Relaxed structures from a DFT study of the gas-phase oxidative addition Ru(cymene) + SiH4 → RuH(cymene)(SiH3); cymene: p-cymene

They can include metastable forms and fragments. Learned potentials proposed many of the starting structures.

A free molecule (10 C, 18 H, 1 Ru and 1 Si atoms, singlet), relaxed in ωB97X-D3(BJ):
30
pbc="F F F"
Ru 0.795 1.178 0.141
C 1.695 1.394 -3.159
H 1.193 2.348 -3.376
H 1.696 0.785 -4.077
H 2.738 1.608 -2.886
C 0.995 0.659 -2.048
C 1.713 -0.263 -1.224
H 2.781 -0.41 -1.386
C 1.058 -0.961 -0.172
H 1.638 -1.642 0.454
C -0.329 -0.775 0.098
C -1.004 -1.565 1.204
H -0.209 -1.828 1.922
C -2.064 -0.764 1.963
H -2.94 -0.546 1.331
H -1.652 0.19 2.325
H -2.425 -1.339 2.83
C -1.585 -2.867 0.635
H -2.379 -2.648 -0.098
H -0.812 -3.462 0.124
H -2.022 -3.486 1.435
C -1.004 0.198 -0.676
H -2.039 0.449 -0.441
C -0.366 0.889 -1.758
H -0.926 1.631 -2.328
H 1.891 2.346 0.019
Si 1.19 1.884 2.162
H 0.535 1.458 3.456
H 1.917 3.118 2.593
H -0.077 2.419 0.936
